Relaxed structures from a DFT study of an adlayer of NH2 on Si-terminated MnP-type RhSi(011) (axes b < a < c)

They can include metastable forms and reference structures, such as a clean host or a free molecule. Learned potentials proposed many of the starting structures, and made any amorphous part.

A slab (H42N21Rh48Si48), relaxed in rev-vdW-DF2 with the first 48 atoms held:
159
Lattice="13.2151 0 0 -5.5688 11.9845 0 0 0 25" pbc="T T F"
Si 12.645 1.027 6
Si 5.431 1.414 6
Si 7.949 4.023 6
Si 0.735 4.41 6
Si 3.253 7.019 6
Si 9.255 7.406 6
Si -1.443 10.016 6
Si 4.559 10.403 6
Rh 10.353 0.718 6.726
Rh 1.421 2.201 6.726
Rh 5.657 3.714 6.726
Rh 9.94 5.197 6.726
Rh 0.961 6.71 6.726
Rh 5.244 8.194 6.726
Rh -3.735 9.707 6.726
Rh 0.548 11.19 6.726
Rh 3.475 0.243 6.992
Rh 7.711 1.756 6.992
Rh -1.221 3.239 6.992
Rh 3.015 4.752 6.992
Rh 7.298 6.235 6.992
Rh -1.681 7.748 6.992
Rh 2.602 9.231 6.992
Rh 6.838 10.744 6.992
Si 3.701 2.543 7.718
Si 9.702 2.93 7.718
Si -0.995 5.539 7.718
Si 5.006 5.926 7.718
Si 7.524 8.535 7.718
Si 0.31 8.922 7.718
Si 2.828 11.531 7.718
Si -4.386 11.918 7.718
Si 0.161 2.173 8.795
Si 6.162 2.559 8.795
Si 8.68 5.169 8.795
Si 1.466 5.556 8.795
Si 3.984 8.165 8.795
Si -3.23 8.552 8.795
Si -0.712 11.161 8.795
Si 5.289 11.548 8.795
Rh 6.848 0.35 9.521
Rh 11.084 1.863 9.521
Rh 2.152 3.346 9.521
Rh 6.388 4.859 9.521
Rh -2.544 6.343 9.521
Rh 1.692 7.856 9.521
Rh 5.975 9.339 9.521
Rh -3.004 10.852 9.521
Rh 4.241 1.407 9.812
Rh 8.441 2.926 9.796
Rh 3.747 5.931 9.75
Rh 8.059 7.389 9.787
Rh -0.947 8.921 9.812
Rh 3.365 10.378 9.774
Rh 7.567 11.919 9.804
Rh -0.472 4.418 9.852
Si 5.78 7.075 10.449
Si 9.068 0.713 10.509
Si 1.935 1.092 10.491
Si 4.428 3.743 10.488
Si 10.47 4.074 10.548
Si -0.279 6.732 10.534
Si 8.206 9.741 10.506
Si 1.091 10.081 10.497
Si 4.702 9.277 11.54
Si 5.59 0.322 11.615
Si 11.575 0.689 11.565
Si 0.884 3.474 11.638
Si 6.88 3.61 11.605
Si 9.357 6.26 11.566
Si 2.161 6.684 11.583
Si -2.479 9.679 11.576
Rh 2.395 8.978 12.121
Rh 3.227 0.053 12.232
Rh 3.007 4.47 12.221
Rh 7.045 6.046 12.186
Rh -1.821 7.452 12.227
Rh 4.387 6.999 12.307
Rh 8.787 8.449 12.322
Rh 7.618 1.376 12.36
Rh 4.939 2.437 12.4
Rh 11.777 3.057 12.432
Rh 9.062 3.979 12.425
Rh -0.293 10.047 12.394
Rh 6.681 10.378 12.416
Rh 4.174 11.519 12.421
Rh 0.545 1.071 12.488
Rh 0.307 5.668 12.596
Si 2.577 2.304 13.155
Si 9.792 1.8 13.298
Si 6.644 8.11 13.5
Si 0.234 7.994 13.582
N -0.385 2.164 13.998
Si 4.578 4.763 13.994
N 6.334 5.253 14.035
Si -4.389 11.26 13.994
Si 10.89 4.617 14.103
N -2.342 6.446 14.066
N 4.935 7.978 14.137
N 1.943 8.329 14.101
H 4.336 8.808 14.141
N -3.96 9.454 14.113
N 5.555 10.933 14.109
H 6.965 4.458 14.18
H 9.93 6.808 14.262
H 2.526 7.518 14.328
H -2.969 9.253 14.29
N 0.216 11.086 14.254
H -0.591 11.72 14.256
Si 7.264 0.152 14.378
N -2.633 11.644 14.37
H 0.193 2.864 14.472
N 5.067 3.058 14.468
H 1.824 4.901 14.477
H 5.845 11.809 14.546
N 9.135 4.439 14.606
N 0.851 5.191 14.637
H 12.259 1.693 14.702
H 2.135 9.136 14.728
H 6.003 2.867 14.83
H 6.539 5.959 14.763
H -1.698 6.783 14.802
H 5.559 10.203 14.828
H -2.12 10.854 14.763
H 3.722 10.883 14.849
H 3.117 0.504 14.929
H 8.639 5.275 14.916
H 4.722 7.357 14.938
H 8.676 9.072 14.873
N 10.033 1.705 15.045
N 2.44 2.307 14.964
H 4.364 2.526 15.001
H 0.139 10.456 15.064
H 8.922 3.628 15.195
H 0.889 6.029 15.23
N 7.239 7.753 15.2
N 2.766 10.973 15.204
H 1.665 1.749 15.344
N -0.416 8.153 15.269
H 2.389 3.233 15.397
N 4.065 5.515 15.542
H 8.171 7.435 15.467
H -1.318 8.573 15.493
H 9.681 0.915 15.583
H 10.631 2.358 15.572
H -0.59 4.369 15.641
N -5.004 11.615 15.63
N -1.611 4.186 15.66
H 3.063 5.607 15.717
N 6.819 1.029 15.878
H 7.231 11.447 15.851
H 6.692 7.996 16.026
H 5.862 1.31 16.075
H 0.223 8.245 16.059
H 2.749 11.102 16.219
H 7.472 1.715 16.255
H -2.034 4.686 16.447
H 4.508 5.136 16.385
H -4.429 11.269 16.402

A slab (H42N21Rh48Si48), relaxed in rev-vdW-DF2 with the first 48 atoms held:
159
Lattice="13.2151 0 0 -5.5688 11.9845 0 0 0 25" pbc="T T F"
Si 12.645 1.027 6
Si 5.431 1.414 6
Si 7.949 4.023 6
Si 0.735 4.41 6
Si 3.253 7.019 6
Si 9.255 7.406 6
Si -1.443 10.016 6
Si 4.559 10.403 6
Rh 10.353 0.718 6.726
Rh 1.421 2.201 6.726
Rh 5.657 3.714 6.726
Rh 9.94 5.197 6.726
Rh 0.961 6.71 6.726
Rh 5.244 8.194 6.726
Rh -3.735 9.707 6.726
Rh 0.548 11.19 6.726
Rh 3.475 0.243 6.992
Rh 7.711 1.756 6.992
Rh -1.221 3.239 6.992
Rh 3.015 4.752 6.992
Rh 7.298 6.235 6.992
Rh -1.681 7.748 6.992
Rh 2.602 9.231 6.992
Rh 6.838 10.744 6.992
Si 3.701 2.543 7.718
Si 9.702 2.93 7.718
Si -0.995 5.539 7.718
Si 5.006 5.926 7.718
Si 7.524 8.535 7.718
Si 0.31 8.922 7.718
Si 2.828 11.531 7.718
Si -4.386 11.918 7.718
Si 0.161 2.173 8.795
Si 6.162 2.559 8.795
Si 8.68 5.169 8.795
Si 1.466 5.556 8.795
Si 3.984 8.165 8.795
Si -3.23 8.552 8.795
Si -0.712 11.161 8.795
Si 5.289 11.548 8.795
Rh 6.848 0.35 9.521
Rh 11.084 1.863 9.521
Rh 2.152 3.346 9.521
Rh 6.388 4.859 9.521
Rh -2.544 6.343 9.521
Rh 1.692 7.856 9.521
Rh 5.975 9.339 9.521
Rh -3.004 10.852 9.521
Rh 4.234 1.422 9.843
Rh 8.453 2.939 9.814
Rh -0.465 4.407 9.832
Rh 3.746 5.92 9.813
Rh 8.063 7.392 9.794
Rh -0.937 8.925 9.796
Rh 3.366 10.378 9.762
Rh 7.566 11.923 9.793
Si 9.089 0.713 10.498
Si -0.275 6.723 10.498
Si 5.804 7.068 10.495
Si 8.21 9.751 10.485
Si 1.097 10.088 10.486
Si 1.919 1.077 10.555
Si 4.391 3.76 10.563
Si 10.49 4.066 10.566
Si 4.715 9.284 11.536
Si -2.452 9.712 11.542
Si 5.581 0.352 11.62
Si 11.616 0.751 11.58
Si 0.939 3.424 11.613
Si 6.924 3.675 11.624
Si 9.385 6.268 11.561
Si 2.199 6.762 11.57
Rh 2.426 9.019 12.116
Rh -1.813 7.475 12.171
Rh 3.267 0.05 12.292
Rh 7.601 1.4 12.313
Rh 7.119 6.11 12.263
Rh 8.833 8.486 12.292
Rh 4.946 2.501 12.427
Rh -1.336 3.074 12.416
Rh 4.419 6.984 12.357
Rh -0.265 10.035 12.386
Rh 6.676 10.39 12.355
Rh 4.19 11.556 12.416
Rh 9.116 3.995 12.462
Rh 2.907 4.562 12.508
Rh 0.614 1.055 12.617
Rh 0.288 5.691 12.573
Si 9.772 1.822 13.25
Si 2.623 2.279 13.221
Si 6.703 8.249 13.529
Si 0.284 7.97 13.569
Si -1.856 4.891 14.018
Si 4.812 4.936 14.03
N -2.378 6.653 14.047
H -2.737 9.291 14.029
Si -4.252 11.206 14.037
N -0.512 2.083 14.111
N 1.575 5.081 14.116
N 4.97 8.005 14.111
N 1.993 8.321 14.092
N -3.755 9.425 14.075
N 5.628 10.97 14.108
N 6.601 5.385 14.2
H 9.832 6.798 14.204
H 2.663 7.562 14.245
H 4.405 8.861 14.153
N 0.298 11.041 14.212
Si 7.352 0.111 14.309
H 7.238 4.587 14.315
H -0.507 11.676 14.258
N 5.237 3.187 14.437
H 6.152 11.78 14.438
N -2.527 11.646 14.467
N 9.657 4.416 14.571
H 11.935 1.745 14.701
H -0.056 2.793 14.693
H 1.18 4.348 14.708
H 1.851 5.856 14.721
H 2.191 9.131 14.718
H 6.19 2.999 14.76
H -1.844 7.093 14.809
H 5.74 10.26 14.838
H 3.778 10.864 14.838
H 6.835 6.062 14.932
H 9.074 8.868 14.852
H -2.013 10.874 14.897
H 3.194 0.529 15.002
N 2.558 2.329 15.041
H 4.562 2.689 15.03
H 4.802 7.433 14.956
H 0.25 10.402 15.017
N 9.928 1.699 15.054
H 9.176 5.163 15.08
H 9.678 3.569 15.152
N 2.814 10.913 15.189
H 10.198 0.751 15.328
N -0.344 8.154 15.277
N 7.333 8.221 15.269
H 8.995 1.825 15.48
H 1.729 1.898 15.458
H 2.681 3.253 15.461
H -1.18 8.689 15.519
N -0.986 4.675 15.581
N 4.321 5.592 15.641
H 7.501 9.186 15.609
N -5.034 11.225 15.662
N 6.98 1.123 15.771
H 13.142 0.035 15.862
H 6.028 1.477 15.852
H -0.446 5.502 15.851
H 3.333 5.541 15.891
H 6.64 7.849 15.928
H 0.345 8.241 16.024
H 2.856 11.073 16.201
H -1.593 4.42 16.365
H 4.863 5.228 16.43
H -4.357 11.156 16.428
H 7.196 0.673 16.665

A slab (H42N21Rh48Si48), relaxed in rev-vdW-DF2 with the first 48 atoms held:
159
Lattice="13.2151 0 0 -5.5688 11.9845 0 0 0 25" pbc="T T F"
Si 12.645 1.027 6
Si 5.431 1.414 6
Si 7.949 4.023 6
Si 0.735 4.41 6
Si 3.253 7.019 6
Si 9.255 7.406 6
Si -1.443 10.016 6
Si 4.559 10.403 6
Rh 10.353 0.718 6.726
Rh 1.421 2.201 6.726
Rh 5.657 3.714 6.726
Rh 9.94 5.197 6.726
Rh 0.961 6.71 6.726
Rh 5.244 8.194 6.726
Rh -3.735 9.707 6.726
Rh 0.548 11.19 6.726
Rh 3.475 0.243 6.992
Rh 7.711 1.756 6.992
Rh -1.221 3.239 6.992
Rh 3.015 4.752 6.992
Rh 7.298 6.235 6.992
Rh -1.681 7.748 6.992
Rh 2.602 9.231 6.992
Rh 6.838 10.744 6.992
Si 3.701 2.543 7.718
Si 9.702 2.93 7.718
Si -0.995 5.539 7.718
Si 5.006 5.926 7.718
Si 7.524 8.535 7.718
Si 0.31 8.922 7.718
Si 2.828 11.531 7.718
Si -4.386 11.918 7.718
Si 0.161 2.173 8.795
Si 6.162 2.559 8.795
Si 8.68 5.169 8.795
Si 1.466 5.556 8.795
Si 3.984 8.165 8.795
Si -3.23 8.552 8.795
Si -0.712 11.161 8.795
Si 5.289 11.548 8.795
Rh 6.848 0.35 9.521
Rh 11.084 1.863 9.521
Rh 2.152 3.346 9.521
Rh 6.388 4.859 9.521
Rh -2.544 6.343 9.521
Rh 1.692 7.856 9.521
Rh 5.975 9.339 9.521
Rh -3.004 10.852 9.521
Rh 4.245 1.429 9.83
Rh 8.449 2.929 9.798
Rh -0.468 4.409 9.831
Rh 3.741 5.923 9.812
Rh 8.065 7.394 9.79
Rh -0.939 8.931 9.812
Rh 3.36 10.373 9.761
Rh 7.565 11.918 9.797
Si 9.086 0.702 10.508
Si 1.94 1.083 10.5
Si 10.485 4.067 10.544
Si -0.277 6.731 10.501
Si 5.801 7.072 10.471
Si 8.209 9.744 10.504
Si 1.092 10.09 10.503
Si 4.384 3.769 10.58
Si 4.708 9.289 11.544
Si 5.599 0.36 11.623
Si 11.59 0.703 11.569
Si 0.925 3.446 11.601
Si 6.894 3.628 11.605
Si 9.379 6.27 11.561
Si 2.191 6.766 11.58
Si -2.462 9.696 11.58
Rh 2.418 9.027 12.137
Rh 3.26 0.049 12.242
Rh 7.09 6.035 12.202
Rh -1.812 7.47 12.191
Rh 7.637 1.41 12.321
Rh 4.424 7.012 12.33
Rh 8.797 8.467 12.323
Rh 4.92 2.477 12.438
Rh -1.355 3.08 12.426
Rh 9.105 3.986 12.425
Rh -0.266 10.066 12.413
Rh 6.654 10.366 12.383
Rh 4.172 11.56 12.448
Rh 0.583 1.031 12.513
Rh 2.919 4.561 12.517
Rh 0.304 5.715 12.562
Si 2.579 2.266 13.187
Si 9.826 1.831 13.274
Si 6.65 8.094 13.487
Si 0.267 7.99 13.578
N -0.443 2.04 14.005
Si -2.133 4.726 14.034
N -2.351 6.541 14.042
Si -4.286 11.299 14.016
Si 4.722 4.735 14.069
N 1.533 5.083 14.14
N 6.473 5.205 14.075
N 1.973 8.322 14.116
N -3.978 9.485 14.122
H 7.088 4.394 14.211
H 9.889 6.826 14.204
N 4.957 7.981 14.165
H 4.382 8.827 14.187
N 5.62 10.88 14.157
Si 7.41 0.135 14.308
H 2.629 7.551 14.267
H -3.007 9.234 14.339
N 0.316 11.132 14.269
H -0.466 11.793 14.294
N -2.523 11.608 14.378
N 5.112 3.015 14.519
H 5.988 11.75 14.539
H 12.092 1.561 14.595
H 0.135 2.606 14.626
N 9.343 4.448 14.589
H 1.347 4.234 14.675
H -1.995 10.801 14.711
H 1.825 5.824 14.777
H 6.693 5.916 14.792
H -1.744 6.933 14.785
H 2.172 9.12 14.755
H 3.247 0.456 14.947
H 6.011 2.668 14.909
H 8.835 5.264 14.934
H 8.609 9.112 14.85
H 5.748 10.159 14.875
H 3.794 10.809 14.896
N 2.385 2.279 14.983
H 4.38 2.494 15.011
H 4.763 7.362 14.971
N 10.035 1.766 15.055
H 0.246 10.493 15.073
H 9.142 3.622 15.163
N 7.279 7.785 15.194
N 2.825 10.915 15.227
N -0.404 8.162 15.267
H 9.893 0.873 15.526
H 1.713 1.659 15.453
H 8.197 7.425 15.454
H -1.24 8.708 15.482
H 10.704 2.367 15.55
H 2.65 3.066 15.574
N -1.371 4.375 15.612
N 4.28 5.504 15.644
N 7.029 1.284 15.655
H -0.378 4.613 15.659
N -4.871 11.688 15.667
H 3.3 5.452 15.924
H 7.344 11.648 15.863
H 7.884 1.764 15.953
H 6.695 7.917 16.02
H 0.248 8.195 16.052
H 2.837 11.128 16.23
H -1.839 4.843 16.394
H 4.844 5.169 16.432
H -4.385 11.181 16.413
H 6.59 0.869 16.483

A slab (H44N22Rh48Si48), relaxed in rev-vdW-DF2 with the first 48 atoms held:
162
Lattice="13.2151 0 0 -5.5688 11.9845 0 0 0 25" pbc="T T F"
Si 12.645 1.027 6
Si 5.431 1.414 6
Si 7.949 4.023 6
Si 0.735 4.41 6
Si 3.253 7.019 6
Si 9.255 7.406 6
Si -1.443 10.016 6
Si 4.559 10.403 6
Rh 10.353 0.718 6.726
Rh 1.421 2.201 6.726
Rh 5.657 3.714 6.726
Rh 9.94 5.197 6.726
Rh 0.961 6.71 6.726
Rh 5.244 8.194 6.726
Rh -3.735 9.707 6.726
Rh 0.548 11.19 6.726
Rh 3.475 0.243 6.992
Rh 7.711 1.756 6.992
Rh -1.221 3.239 6.992
Rh 3.015 4.752 6.992
Rh 7.298 6.235 6.992
Rh -1.681 7.748 6.992
Rh 2.602 9.231 6.992
Rh 6.838 10.744 6.992
Si 3.701 2.543 7.718
Si 9.702 2.93 7.718
Si -0.995 5.539 7.718
Si 5.006 5.926 7.718
Si 7.524 8.535 7.718
Si 0.31 8.922 7.718
Si 2.828 11.531 7.718
Si -4.386 11.918 7.718
Si 0.161 2.173 8.795
Si 6.162 2.559 8.795
Si 8.68 5.169 8.795
Si 1.466 5.556 8.795
Si 3.984 8.165 8.795
Si -3.23 8.552 8.795
Si -0.712 11.161 8.795
Si 5.289 11.548 8.795
Rh 6.848 0.35 9.521
Rh 11.084 1.863 9.521
Rh 2.152 3.346 9.521
Rh 6.388 4.859 9.521
Rh -2.544 6.343 9.521
Rh 1.692 7.856 9.521
Rh 5.975 9.339 9.521
Rh -3.004 10.852 9.521
Rh 4.237 1.411 9.782
Rh 8.444 2.919 9.835
Rh -0.462 4.386 9.783
Rh 3.734 5.871 9.758
Rh 8.044 7.389 9.765
Rh -0.962 8.922 9.783
Rh 3.384 10.403 9.784
Rh 7.583 11.909 9.857
Si -0.304 6.731 10.425
Si 1.111 10.077 10.444
Si 9.092 0.743 10.526
Si 10.513 4.055 10.547
Si 5.743 7.055 10.49
Si 1.984 1.089 10.557
Si 8.199 9.689 10.577
Si 4.405 3.7 10.683
Si 9.401 6.326 11.512
Si -2.499 9.799 11.516
Si 5.591 0.361 11.57
Si 11.7 0.791 11.617
Si 0.907 3.271 11.591
Si 6.874 3.674 11.592
Si 2.36 6.749 11.59
Si 4.757 9.243 11.578
Rh 7.171 5.971 12.14
Rh 3.362 0.098 12.237
Rh 2.763 4.511 12.24
Rh 2.41 9.004 12.179
Rh 0.287 5.613 12.345
Rh -0.279 10.017 12.298
Rh -1.337 3.163 12.355
Rh 9.126 3.995 12.424
Rh -1.862 7.521 12.367
Rh 4.108 11.525 12.37
Rh 0.667 0.983 12.512
Rh 7.494 1.362 12.477
Rh 4.661 7.115 12.528
Rh 6.639 10.435 12.463
Rh 8.87 8.62 12.571
Rh 4.977 2.676 12.807
Si 0.462 7.888 13.124
Si 6.701 8.035 13.316
Si -1.78 5.435 13.545
Si -4.47 10.8 13.692
H -2.101 10.195 13.928
Si 9.844 2.382 14.031
N 1.475 4.919 14.022
N -2.698 11.02 14.046
Si 2.047 11.36 13.953
H 11.214 0.467 14.105
N 10.201 0.629 14.083
H 7.441 4.378 14.136
N 6.737 5.126 14.066
N 9.705 5.175 14.12
H 9.063 5.975 14.052
N 2.798 9.7 14.135
N 6.369 1.846 14.161
N -2.961 8.009 14.162
N 0.339 10.771 14.195
H 3.838 9.764 14.333
N 1.519 1.674 14.435
Si 3.33 1.99 14.35
H 0.803 4.275 14.446
N 5.589 10.194 14.434
N 11.601 2.725 14.465
H -0.341 11.473 14.511
Si 5.08 4.404 14.562
H 1.494 5.759 14.608
N 4.345 6.075 14.57
H 6.03 1.081 14.743
H 12.155 1.913 14.743
H 1.002 2.522 14.676
H 7.011 5.882 14.726
H -2.551 8.759 14.722
H 6.76 2.521 14.822
H 3.349 6.08 14.783
H -3.084 7.227 14.805
H 9.731 0.191 14.904
H 2.663 4.176 14.945
N 0.572 7.971 14.941
H 2.333 9.15 14.864
H 0.325 9.98 14.865
H -2.373 11.522 14.892
H 9.558 4.66 15.006
H 6.047 9.46 14.979
H 5.778 11.028 14.994
H 1.25 0.944 15.124
H -1.376 3.542 15.052
N 7.006 7.739 15.099
N 3.425 3.569 15.327
N -1.235 5.414 15.273
H 4.803 6.68 15.257
H -0.28 7.599 15.37
H 1.374 7.577 15.441
H 7.841 8.237 15.421
N -4.848 10.966 15.452
H -0.292 5.663 15.552
N 2.488 11.849 15.631
N 9.201 2.828 15.652
N 3.869 0.956 15.771
H 6.283 7.816 15.821
H 7.43 10.734 15.777
H 8.208 2.908 15.875
H 7.902 0.807 15.983
H -1.897 5.577 16.032
H -4.158 10.576 16.099
H 4.736 1.303 16.19
N 5.855 3.997 16.156
H 3.313 3.49 16.348
H 2.28 11.16 16.355
H 3.176 0.943 16.528
H 9.712 2.473 16.464
H 6.644 4.571 16.456
H 5.28 3.775 16.968

A slab (H44N22Rh48Si48), relaxed in rev-vdW-DF2 with the first 48 atoms held:
162
Lattice="13.2151 0 0 -5.5688 11.9845 0 0 0 25" pbc="T T F"
Si 12.645 1.027 6
Si 5.431 1.414 6
Si 7.949 4.023 6
Si 0.735 4.41 6
Si 3.253 7.019 6
Si 9.255 7.406 6
Si -1.443 10.016 6
Si 4.559 10.403 6
Rh 10.353 0.718 6.726
Rh 1.421 2.201 6.726
Rh 5.657 3.714 6.726
Rh 9.94 5.197 6.726
Rh 0.961 6.71 6.726
Rh 5.244 8.194 6.726
Rh -3.735 9.707 6.726
Rh 0.548 11.19 6.726
Rh 3.475 0.243 6.992
Rh 7.711 1.756 6.992
Rh -1.221 3.239 6.992
Rh 3.015 4.752 6.992
Rh 7.298 6.235 6.992
Rh -1.681 7.748 6.992
Rh 2.602 9.231 6.992
Rh 6.838 10.744 6.992
Si 3.701 2.543 7.718
Si 9.702 2.93 7.718
Si -0.995 5.539 7.718
Si 5.006 5.926 7.718
Si 7.524 8.535 7.718
Si 0.31 8.922 7.718
Si 2.828 11.531 7.718
Si -4.386 11.918 7.718
Si 0.161 2.173 8.795
Si 6.162 2.559 8.795
Si 8.68 5.169 8.795
Si 1.466 5.556 8.795
Si 3.984 8.165 8.795
Si -3.23 8.552 8.795
Si -0.712 11.161 8.795
Si 5.289 11.548 8.795
Rh 6.848 0.35 9.521
Rh 11.084 1.863 9.521
Rh 2.152 3.346 9.521
Rh 6.388 4.859 9.521
Rh -2.544 6.343 9.521
Rh 1.692 7.856 9.521
Rh 5.975 9.339 9.521
Rh -3.004 10.852 9.521
Rh 4.241 1.41 9.785
Rh 8.441 2.919 9.829
Rh -0.463 4.388 9.778
Rh 3.742 5.877 9.762
Rh 8.034 7.378 9.771
Rh -0.965 8.921 9.777
Rh 3.377 10.403 9.793
Rh 7.594 11.923 9.827
Si -0.306 6.732 10.419
Si 9.085 0.745 10.537
Si 1.992 1.089 10.539
Si 10.508 4.06 10.535
Si 5.748 7.052 10.541
Si 8.22 9.678 10.537
Si 1.105 10.079 10.451
Si 4.419 3.699 10.69
Si 9.372 6.301 11.522
Si -2.521 9.776 11.523
Si 5.606 0.375 11.581
Si 11.687 0.802 11.592
Si 0.914 3.301 11.577
Si 6.884 3.708 11.605
Si 2.385 6.755 11.595
Si 4.73 9.243 11.553
Rh 3.354 0.08 12.237
Rh 2.78 4.522 12.241
Rh 7.163 5.995 12.221
Rh 2.378 8.995 12.219
Rh 6.69 10.523 12.227
Rh -1.334 3.149 12.326
Rh 0.286 5.617 12.34
Rh -0.297 10.012 12.289
Rh 9.134 3.952 12.413
Rh -1.907 7.495 12.354
Rh 4.094 11.479 12.38
Rh 0.679 1.027 12.482
Rh 7.535 1.392 12.517
Rh 4.694 7.159 12.593
Rh 8.802 8.634 12.61
Rh 4.995 2.671 12.825
Si 0.387 7.878 13.115
Si -1.791 5.37 13.523
Si 6.674 8.111 13.625
Si -4.455 10.857 13.613
H -2.106 10.171 13.945
Si 9.81 2.175 14.014
N 1.506 4.959 14.016
Si 2.068 11.322 13.951
N 6.74 5.098 14.115
N 9.714 5.077 14.13
H 9.049 5.857 14.082
N -3.016 7.971 14.147
N 6.018 9.734 14.135
N -2.709 10.989 14.079
H 11.292 0.23 14.22
N 10.279 0.399 14.199
N 6.395 1.864 14.189
H 7.44 4.346 14.165
N 2.588 9.565 14.236
H 5.017 9.903 14.181
N 0.313 10.831 14.163
Si 3.341 2.018 14.35
H -0.351 11.589 14.347
N 1.533 1.744 14.383
N 11.562 2.625 14.393
H 0.826 4.357 14.487
H 12.175 1.844 14.632
H 1.02 2.596 14.62
Si 5.083 4.396 14.605
H 1.592 5.809 14.578
N 4.408 6.092 14.647
H 3.518 9.4 14.619
H -2.636 8.728 14.719
H 6.095 1.093 14.785
H 6.767 2.554 14.845
H 6.986 5.82 14.824
H -3.116 7.17 14.773
H 1.911 9.081 14.844
H 2.676 4.206 14.929
H 0.2 10.118 14.9
H 6.504 10.139 14.938
H -2.388 11.512 14.915
H -1.438 3.435 14.998
H 9.581 4.522 14.994
H 3.439 6.15 14.957
N 0.43 7.976 14.951
H 4.241 11.978 15.033
H 1.266 1.004 15.065
N -1.222 5.324 15.248
N 3.429 3.597 15.331
H 4.976 6.649 15.296
N 7.081 7.588 15.348
H -0.503 7.743 15.304
N -4.939 11.175 15.355
H -0.306 5.69 15.493
H 1.097 7.409 15.485
H 8.09 7.666 15.506
N 9.208 2.678 15.638
H 7.351 11.474 15.665
N 2.478 11.769 15.656
N 3.822 0.97 15.774
H 8.228 2.795 15.897
H 8.036 0.754 15.968
H -1.89 5.526 15.994
H 6.624 8.142 16.078
H -4.478 10.645 16.098
H 4.714 1.259 16.184
N 5.858 3.952 16.192
H 3.302 3.527 16.351
H 2.058 11.165 16.365
H 3.133 0.998 16.534
H 9.762 2.418 16.457
H 6.619 4.551 16.514
H 5.276 3.709 16.993

A slab (H44N22Rh48Si48), relaxed in rev-vdW-DF2 with the first 48 atoms held:
162
Lattice="13.2151 0 0 -5.5688 11.9845 0 0 0 25" pbc="T T F"
Si 12.645 1.027 6
Si 5.431 1.414 6
Si 7.949 4.023 6
Si 0.735 4.41 6
Si 3.253 7.019 6
Si 9.255 7.406 6
Si -1.443 10.016 6
Si 4.559 10.403 6
Rh 10.353 0.718 6.726
Rh 1.421 2.201 6.726
Rh 5.657 3.714 6.726
Rh 9.94 5.197 6.726
Rh 0.961 6.71 6.726
Rh 5.244 8.194 6.726
Rh -3.735 9.707 6.726
Rh 0.548 11.19 6.726
Rh 3.475 0.243 6.992
Rh 7.711 1.756 6.992
Rh -1.221 3.239 6.992
Rh 3.015 4.752 6.992
Rh 7.298 6.235 6.992
Rh -1.681 7.748 6.992
Rh 2.602 9.231 6.992
Rh 6.838 10.744 6.992
Si 3.701 2.543 7.718
Si 9.702 2.93 7.718
Si -0.995 5.539 7.718
Si 5.006 5.926 7.718
Si 7.524 8.535 7.718
Si 0.31 8.922 7.718
Si 2.828 11.531 7.718
Si -4.386 11.918 7.718
Si 0.161 2.173 8.795
Si 6.162 2.559 8.795
Si 8.68 5.169 8.795
Si 1.466 5.556 8.795
Si 3.984 8.165 8.795
Si -3.23 8.552 8.795
Si -0.712 11.161 8.795
Si 5.289 11.548 8.795
Rh 6.848 0.35 9.521
Rh 11.084 1.863 9.521
Rh 2.152 3.346 9.521
Rh 6.388 4.859 9.521
Rh -2.544 6.343 9.521
Rh 1.692 7.856 9.521
Rh 5.975 9.339 9.521
Rh -3.004 10.852 9.521
Rh 4.235 1.414 9.779
Rh 8.45 2.908 9.848
Rh -0.462 4.391 9.796
Rh 3.734 5.872 9.764
Rh 8.04 7.387 9.765
Rh -0.961 8.929 9.783
Rh 3.376 10.409 9.808
Rh 7.586 11.923 9.835
Si -0.306 6.737 10.422
Si 1.983 1.095 10.541
Si 5.746 7.038 10.498
Si 8.225 9.694 10.523
Si 1.109 10.082 10.464
Si 9.125 0.721 10.629
Si 10.51 4.045 10.552
Si 4.41 3.698 10.701
Si 9.389 6.314 11.505
Si 4.69 9.212 11.502
Si -2.505 9.811 11.521
Si 5.589 0.392 11.566
Si 11.673 0.824 11.6
Si 0.916 3.297 11.592
Si 6.887 3.687 11.602
Si 2.346 6.767 11.597
Rh 3.346 0.112 12.236
Rh 2.771 4.528 12.25
Rh 7.17 5.992 12.172
Rh 0.277 5.619 12.348
Rh -1.888 7.526 12.338
Rh 2.365 9.011 12.262
Rh -0.297 10.047 12.298
Rh 6.657 10.463 12.266
Rh -1.328 3.176 12.377
Rh 9.133 4 12.441
Rh 0.654 1.008 12.478
Rh 7.51 1.391 12.454
Rh 4.647 7.136 12.534
Rh 8.847 8.626 12.545
Rh 4.122 11.46 12.563
Rh 5.003 2.68 12.842
Si 0.38 7.897 13.121
Si 6.697 8.089 13.309
Si -1.8 5.442 13.538
Si -4.522 10.824 13.618
N 5.29 10.17 13.923
N 1.491 4.984 14.024
H 9.041 5.99 14.041
H 4.941 9.198 13.994
H -2.155 10.233 13.959
Si 2.081 11.305 13.968
Si 9.923 2.406 14.062
N 6.739 5.186 14.114
N 9.689 5.198 14.128
N -2.994 8.028 14.135
N -2.772 11.044 14.061
H 11.288 0.464 14.226
N 10.277 0.651 14.188
N 6.443 1.886 14.173
H 7.467 4.467 14.208
N 0.297 10.9 14.164
N 2.501 9.555 14.313
H -0.355 11.679 14.294
N 1.517 1.72 14.392
Si 3.331 2.021 14.362
N 11.673 2.757 14.504
H 0.831 4.372 14.512
H 0.996 2.579 14.581
Si 5.09 4.42 14.592
H 1.585 5.831 14.591
N 4.382 6.101 14.607
H -2.615 8.794 14.695
H 3.438 9.471 14.701
H 6.169 1.139 14.81
H 12.223 1.947 14.795
H 6.845 2.599 14.781
H 6.957 5.95 14.782
H -3.123 7.249 14.782
H 2.677 4.218 14.939
H 3.412 6.154 14.911
H 1.814 9.081 14.911
H 0.141 10.211 14.915
H 5.541 10.507 14.86
H -2.473 11.563 14.911
H 9.797 0.232 15.01
H 9.549 4.691 15.02
N 0.353 7.998 14.952
H 1.213 1.011 15.086
H -1.306 3.588 15.074
N 6.863 7.936 15.112
H 4.938 6.69 15.235
N 3.424 3.604 15.335
N -1.249 5.428 15.267
H -0.588 7.738 15.263
N -5.032 11.034 15.343
H 7.757 8.332 15.416
H -0.325 5.762 15.518
H 1.01 7.442 15.51
H 7.219 10.811 15.59
N 2.518 11.832 15.646
N 9.25 2.847 15.673
H 6.134 8.339 15.708
N 3.79 0.975 15.793
H 8.026 0.826 15.928
H 8.257 2.937 15.895
H -1.915 5.619 16.016
H -4.417 10.617 16.047
H 4.728 1.171 16.154
N 5.866 3.993 16.178
H 3.302 3.538 16.356
H 2.153 11.234 16.39
H 9.771 2.546 16.5
H 6.618 4.596 16.51
H 3.147 1.084 16.584
H 5.294 3.711 16.973
